Relaxed structures from a DFT study of the coincidence interface of C54 TiSi2(001) with Si-terminated 3C-SiC(111)

They can include metastable forms and reference structures, such as a clean host or a free molecule. Learned potentials proposed many of the starting structures, and made any amorphous part.

A slab (C28Si70Ti21), relaxed in r2SCAN with the first 23 atoms held:
119
Lattice="7.1153 4.1324 0 -7.1577 4.1324 0 0 0 36.4233" pbc="T T F"
Si 0.956 5.28 16.536
Si 2.013 2.316 16.579
Si -1.06 2.913 16.553
Si -4.133 3.515 16.615
Si 4.022 4.667 16.616
Si -2.12 5.855 16.579
Si -0.067 8.226 16.571
C -3.802 5.279 17.106
C 0.277 1.771 17.177
C 5.426 3.492 17.245
C -0.731 4.649 17.173
C -2.76 2.281 17.252
C 2.333 4.121 17.251
C 1.264 7.055 17.252
Ti -1.344 1.059 18.981
Si -1.376 4.418 19.04
Si 0.933 2.021 19.073
Si 2.775 3.618 19.146
Si -6.111 3.727 19.139
Ti 0.907 5.341 19.079
Si -1.448 6.82 19.148
Si -3.173 2.805 19.159
Ti -3.806 5.271 19.288
Si 0.017 3.282 6.534
Si -6.669 3.963 6.544
Si 4.449 5.609 6.628
Si 3.212 2.005 6.711
Si -4.474 3.057 6.729
Ti -2.228 4.237 6.699
Si 0.08 5.629 6.792
Ti 5.349 3.285 7.184
Ti 2.299 4.214 7.185
Si 2.039 2.289 8.99
Si -1.067 3.002 8.975
Si -7.108 4.106 8.999
Si 4.076 4.771 9.036
Si -4.101 3.482 9.075
Si 0.888 5.345 9.118
Si -2.127 5.709 9.051
C 5.408 3.47 9.536
C 0.306 1.752 9.594
C 2.331 4.123 9.566
C -2.726 2.347 9.724
C -3.82 5.246 9.734
C 1.307 7.066 9.726
C -0.719 4.682 9.786
Si 0.307 1.733 11.52
Si 5.4 3.487 11.502
Si 2.331 4.098 11.515
Si -2.747 2.326 11.583
Si -0.734 4.679 11.616
Si -3.804 5.265 11.591
Si 1.299 7.052 11.591
C -1.386 1.123 12.148
C 3.699 2.923 12.142
C 0.644 3.496 12.166
C -2.437 4.093 12.218
C -5.499 4.689 12.2
C 2.662 5.852 12.178
C -0.405 6.464 12.184
Si -1.392 1.129 14.053
Si 3.698 2.918 14.057
Si 0.634 3.489 14.055
Si -2.442 4.092 14.088
Si -5.49 4.688 14.084
Si 2.668 5.854 14.07
Si -0.412 6.468 14.066
C 1.994 2.339 14.68
C -1.079 2.9 14.668
C -4.136 3.479 14.706
C 4.032 4.674 14.706
C 0.96 5.272 14.673
C -2.094 5.874 14.682
C -0.072 8.232 14.692
Ti -0.23 3.202 21.123
Si -2.612 1.713 21.237
Ti -4.901 3.177 21.242
Ti 4.453 3.219 21.236
Si -0.168 0.461 21.272
Si 2.184 4.673 21.251
Si -0.288 5.944 21.295
Si 2.1 1.781 21.387
Si -2.562 4.628 21.39
Si -0.257 1.815 23.358
Ti -2.598 3.165 23.408
Ti 2.148 3.231 23.415
Si -4.974 4.562 23.417
Si -0.195 4.579 23.366
Si 4.581 4.58 23.414
Si 2.087 5.948 23.414
Si -2.635 5.973 23.421
Ti -0.246 7.335 23.422
Ti 0.967 1.138 25.521
Si -1.365 2.523 25.529
Si 3.37 2.513 25.533
Si -3.822 3.883 25.53
Si 0.915 3.877 25.534
Si 5.682 3.881 25.536
Ti -1.418 5.261 25.521
Ti 3.333 5.265 25.53
Si 0.984 6.649 25.537
Ti -1.405 1.133 27.7
Si -3.764 2.528 27.652
Si 0.993 2.53 27.652
Si -6.202 3.876 27.652
Si -1.443 3.867 27.651
Si 3.315 3.87 27.653
Ti -3.805 5.265 27.706
Ti 0.955 5.266 27.703
Si -1.407 6.656 27.652
Si -0.099 0.41 29.787
Si -2.712 1.857 29.789
Si 2.039 1.86 29.786
Ti -4.983 3.202 29.775
Ti -0.225 3.199 29.785
Ti 4.532 3.196 29.777
Si -2.491 4.537 29.785
Si 2.267 4.539 29.787
Si -0.355 5.991 29.787

A slab (C28Si70Ti21, net moment 0.7 μB), relaxed in r2SCAN with the first 23 atoms held:
119
Lattice="7.1153 4.1324 0 -7.1577 4.1324 0 0 0 36.4233" pbc="T T F"
Si 0.956 5.28 16.536
Si 2.013 2.316 16.579
Si -1.06 2.913 16.553
Si -4.133 3.515 16.615
Si 4.022 4.667 16.616
Si -2.12 5.855 16.579
Si -0.067 8.226 16.571
C -3.802 5.279 17.106
C 0.277 1.771 17.177
C 5.426 3.492 17.245
C -0.731 4.649 17.173
C -2.76 2.281 17.252
C 2.333 4.121 17.251
C 1.264 7.055 17.252
Ti -1.344 1.059 18.981
Si -1.376 4.418 19.04
Si 0.933 2.021 19.073
Si 2.775 3.618 19.146
Si -6.111 3.727 19.139
Ti 0.907 5.341 19.079
Si -1.448 6.82 19.148
Si -3.173 2.805 19.159
Ti -3.806 5.271 19.288
Si -0.003 3.279 6.523
Si -6.674 3.942 6.54
Si 4.434 5.6 6.612
Si 3.202 2.007 6.711
Si -4.485 3.034 6.738
Ti -2.241 4.232 6.714
Si 0.075 5.623 6.797
Ti 5.344 3.282 7.181
Ti 2.29 4.213 7.182
Si 2.041 2.289 8.993
Si -1.056 2.993 8.977
Si -7.108 4.104 9.002
Si 4.073 4.77 9.034
Si -4.104 3.481 9.076
Si 0.889 5.344 9.117
Si -2.128 5.724 9.053
C 5.407 3.475 9.542
C 0.311 1.749 9.599
C 2.331 4.122 9.571
C -2.723 2.348 9.718
C -3.817 5.246 9.733
C 1.306 7.065 9.729
C -0.724 4.682 9.78
Si 0.308 1.732 11.522
Si 5.399 3.488 11.504
Si 2.331 4.098 11.515
Si -2.745 2.326 11.581
Si -0.736 4.678 11.612
Si -3.802 5.264 11.591
Si 1.3 7.052 11.592
C -1.386 1.124 12.149
C 3.699 2.923 12.143
C 0.643 3.497 12.165
C -2.437 4.092 12.217
C -5.498 4.689 12.201
C 2.664 5.853 12.178
C -0.406 6.463 12.184
Si -1.392 1.129 14.053
Si 3.698 2.918 14.057
Si 0.634 3.49 14.055
Si -2.442 4.092 14.088
Si -5.489 4.688 14.084
Si 2.669 5.854 14.07
Si -0.412 6.468 14.066
C 1.994 2.339 14.68
C -1.079 2.901 14.668
C -4.136 3.479 14.707
C 4.032 4.674 14.707
C 0.96 5.272 14.673
C -2.094 5.874 14.683
C -0.071 8.232 14.692
Ti -0.23 3.203 21.123
Si -2.612 1.713 21.237
Ti -4.9 3.178 21.242
Ti 4.453 3.22 21.236
Si -0.168 0.461 21.272
Si 2.185 4.673 21.251
Si -0.287 5.945 21.295
Si 2.1 1.782 21.387
Si -2.562 4.629 21.39
Si -0.257 1.815 23.358
Ti -2.598 3.166 23.408
Ti 2.149 3.232 23.415
Si -4.973 4.563 23.417
Si -0.195 4.579 23.365
Si 4.582 4.581 23.414
Si 2.088 5.949 23.414
Si -2.635 5.974 23.421
Ti -0.246 7.336 23.421
Ti 0.968 1.139 25.52
Si -1.365 2.523 25.529
Si 3.371 2.514 25.534
Si -3.822 3.884 25.53
Si 0.915 3.878 25.533
Si 5.682 3.881 25.536
Ti -1.417 5.261 25.521
Ti 3.333 5.266 25.529
Si 0.985 6.651 25.536
Ti -1.405 1.134 27.701
Si -3.763 2.529 27.652
Si 0.992 2.531 27.651
Si -6.201 3.877 27.651
Si -1.442 3.868 27.65
Si 3.315 3.871 27.653
Ti -3.804 5.265 27.706
Ti 0.956 5.267 27.703
Si -1.407 6.656 27.652
Si -0.098 0.41 29.787
Si -2.713 1.859 29.789
Si 2.036 1.863 29.785
Ti -4.982 3.203 29.773
Ti -0.225 3.2 29.783
Ti 4.533 3.197 29.775
Si -2.487 4.536 29.784
Si 2.268 4.54 29.788
Si -0.355 5.993 29.787

A slab (C28Si70Ti21), relaxed in r2SCAN with the first 23 atoms held:
119
Lattice="7.1153 4.1324 0 -7.1577 4.1324 0 0 0 35.9451" pbc="T T F"
Si 2.013 2.316 14.103
Si -1.06 2.913 14.076
Si -4.133 3.515 14.139
Si 4.022 4.667 14.14
Si 0.956 5.28 14.06
Si -2.12 5.855 14.103
Si -0.067 8.226 14.094
C -3.802 5.279 14.629
C 0.277 1.771 14.7
C -0.731 4.649 14.696
C -2.76 2.281 14.776
C 5.426 3.492 14.769
C 2.333 4.121 14.774
C 1.264 7.055 14.775
Ti -1.344 1.059 16.505
Si 0.933 2.021 16.596
Si -1.376 4.418 16.564
Ti 0.907 5.341 16.603
Si -3.173 2.805 16.683
Si 2.775 3.618 16.669
Si -6.111 3.727 16.662
Si -1.448 6.82 16.671
Ti -3.806 5.271 16.811
Si 0.876 5.267 6.4
Si -2.005 5.833 6.394
Si -1.037 2.982 6.453
Si -0.078 8.193 6.484
Si 2.002 2.303 6.923
Si -4.141 3.491 6.909
Si 4.03 4.666 6.916
C 0.296 1.724 7.108
C -2.748 2.323 7.133
C 2.31 4.093 7.118
C -3.761 5.267 7.116
C 5.387 3.498 7.154
C -0.733 4.684 7.249
C 1.289 7.028 7.151
Si 0.314 1.733 9.059
Si -2.749 2.321 9.1
Si 5.393 3.5 9.067
Si 2.32 4.086 9.091
Si -0.732 4.687 9.075
Si -3.789 5.272 9.094
Si 1.298 7.04 9.076
C -1.384 1.141 9.687
C 3.698 2.908 9.701
C 0.625 3.504 9.698
C -2.433 4.092 9.706
C -5.491 4.677 9.703
C 2.661 5.851 9.703
C -0.399 6.462 9.69
Si -1.392 1.138 11.588
Si 3.696 2.905 11.598
Si 0.625 3.494 11.584
Si -2.44 4.093 11.6
Si -5.487 4.683 11.599
Si 2.668 5.856 11.598
Si -0.404 6.465 11.58
C 1.986 2.335 12.206
C -1.083 2.905 12.196
C -4.132 3.481 12.226
C 4.032 4.672 12.23
C 0.962 5.273 12.199
C -2.087 5.869 12.203
C -0.071 8.231 12.209
Ti -0.234 3.198 18.646
Si -0.176 0.461 18.798
Si -2.617 1.707 18.762
Ti -4.903 3.173 18.764
Ti 4.45 3.216 18.759
Si 2.182 4.671 18.777
Si -0.288 5.936 18.821
Si 2.098 1.774 18.911
Si -2.566 4.626 18.915
Si -0.264 1.81 20.885
Ti -2.606 3.16 20.93
Ti 2.141 3.226 20.937
Si -4.98 4.559 20.944
Si -0.204 4.573 20.893
Si 4.573 4.575 20.94
Si 2.082 5.943 20.939
Si -2.644 5.966 20.947
Ti -0.253 7.33 20.942
Ti 0.958 1.129 23.054
Si -1.383 2.525 23.056
Si 3.353 2.516 23.059
Si -3.822 3.867 23.055
Si 0.915 3.859 23.06
Si 5.683 3.863 23.061
Ti -1.427 5.254 23.055
Ti 3.323 5.257 23.062
Si 0.965 6.652 23.061
Ti -1.415 1.125 25.177
Si -3.78 2.53 25.178
Si 0.982 2.531 25.181
Si -6.21 3.856 25.178
Si -1.451 3.85 25.18
Si 3.307 3.853 25.182
Ti -3.815 5.256 25.179
Ti 0.943 5.257 25.179
Si -1.42 6.659 25.181
Si -0.193 0.447 27.303
Si -2.638 1.803 27.302
Si 2.121 1.799 27.305
Ti -4.995 3.19 27.347
Si -2.591 4.578 27.303
Si 2.165 4.581 27.306
Si -0.28 5.932 27.304
Ti -0.235 3.19 27.354
Ti 4.521 3.189 27.354
Si -0.251 1.697 29.44
Ti -2.611 3.189 29.434
Ti 2.142 3.19 29.431
Si -4.975 4.674 29.441
Si -0.215 4.683 29.442
Si 4.542 4.69 29.435
Si -2.658 5.823 29.437
Si 2.101 5.836 29.44
Ti -0.259 7.322 29.432

A slab (C28Si70Ti21, net moment 1 μB), relaxed in r2SCAN with the first 23 atoms held:
119
Lattice="7.1153 4.1324 0 -7.1577 4.1324 0 0 0 35.9451" pbc="T T F"
Si 2.013 2.316 14.103
Si -1.06 2.913 14.076
Si -4.133 3.515 14.139
Si 4.022 4.667 14.14
Si 0.956 5.28 14.06
Si -2.12 5.855 14.103
Si -0.067 8.226 14.094
C -3.802 5.279 14.629
C 0.277 1.771 14.7
C -0.731 4.649 14.696
C -2.76 2.281 14.776
C 5.426 3.492 14.769
C 2.333 4.121 14.774
C 1.264 7.055 14.775
Ti -1.344 1.059 16.505
Si 0.933 2.021 16.596
Si -1.376 4.418 16.564
Ti 0.907 5.341 16.603
Si -3.173 2.805 16.683
Si 2.775 3.618 16.669
Si -6.111 3.727 16.662
Si -1.448 6.82 16.671
Ti -3.806 5.271 16.811
Si 2.011 2.318 6.584
Si -1.051 2.911 6.587
Si -4.116 3.5 6.585
Si 4.029 4.681 6.584
Si 0.965 5.273 6.586
Si -2.083 5.859 6.583
Si -0.064 8.219 6.584
C 0.312 1.727 7.185
C -2.751 2.32 7.184
C 5.393 3.5 7.182
C 2.329 4.092 7.182
C -0.728 4.68 7.193
C -3.783 5.272 7.184
C 1.303 7.042 7.188
Si 0.307 1.727 9.083
Si -2.754 2.319 9.082
Si 5.392 3.5 9.078
Si 2.33 4.09 9.08
Si -0.732 4.682 9.085
Si -3.789 5.273 9.082
Si 1.303 7.042 9.084
C -1.394 1.136 9.699
C 3.695 2.912 9.7
C 0.629 3.502 9.697
C -2.432 4.092 9.703
C -5.485 4.681 9.705
C 2.665 5.856 9.703
C -0.397 6.454 9.697
Si -1.397 1.135 11.589
Si 3.695 2.909 11.594
Si 0.625 3.494 11.583
Si -2.439 4.093 11.595
Si -5.484 4.684 11.599
Si 2.672 5.859 11.594
Si -0.405 6.46 11.583
C 1.986 2.336 12.204
C -1.083 2.905 12.196
C -4.131 3.482 12.226
C 4.03 4.672 12.235
C 0.964 5.273 12.2
C -2.09 5.87 12.204
C -0.07 8.23 12.208
Ti -0.23 3.2 18.645
Si -0.172 0.464 18.797
Si -2.613 1.709 18.762
Ti -4.9 3.176 18.764
Ti 4.452 3.219 18.757
Si 2.186 4.672 18.776
Si -0.284 5.939 18.821
Si 2.101 1.778 18.911
Si -2.564 4.63 18.914
Si -0.253 1.813 20.884
Ti -2.595 3.163 20.928
Ti 2.152 3.23 20.937
Si -4.97 4.563 20.943
Si -0.193 4.577 20.892
Si 4.583 4.579 20.939
Si 2.092 5.946 20.939
Si -2.633 5.97 20.946
Ti -0.242 7.334 20.941
Ti 0.971 1.135 23.053
Si -1.371 2.53 23.055
Si 3.365 2.521 23.058
Si -3.809 3.872 23.053
Si 0.927 3.864 23.059
Si 5.695 3.869 23.06
Ti -1.414 5.26 23.053
Ti 3.336 5.262 23.061
Si 0.977 6.658 23.06
Ti -1.401 1.131 25.176
Si -3.765 2.536 25.177
Si 0.995 2.537 25.18
Si -6.195 3.862 25.178
Si -1.438 3.856 25.178
Si 3.323 3.859 25.18
Ti -3.8 5.262 25.177
Ti 0.957 5.263 25.177
Si -1.405 6.665 25.179
Si -0.179 0.454 27.302
Si -2.623 1.808 27.301
Si 2.136 1.807 27.302
Ti -4.98 3.196 27.349
Si -2.578 4.585 27.302
Si 2.18 4.586 27.303
Si -0.265 5.939 27.302
Ti -0.221 3.196 27.354
Ti 4.537 3.195 27.351
Si -0.241 1.701 29.44
Ti -2.599 3.195 29.43
Ti 2.155 3.196 29.428
Si -4.964 4.688 29.437
Si -0.206 4.691 29.439
Si 4.554 4.694 29.434
Si -2.646 5.831 29.438
Si 2.112 5.835 29.438
Ti -0.243 7.328 29.428
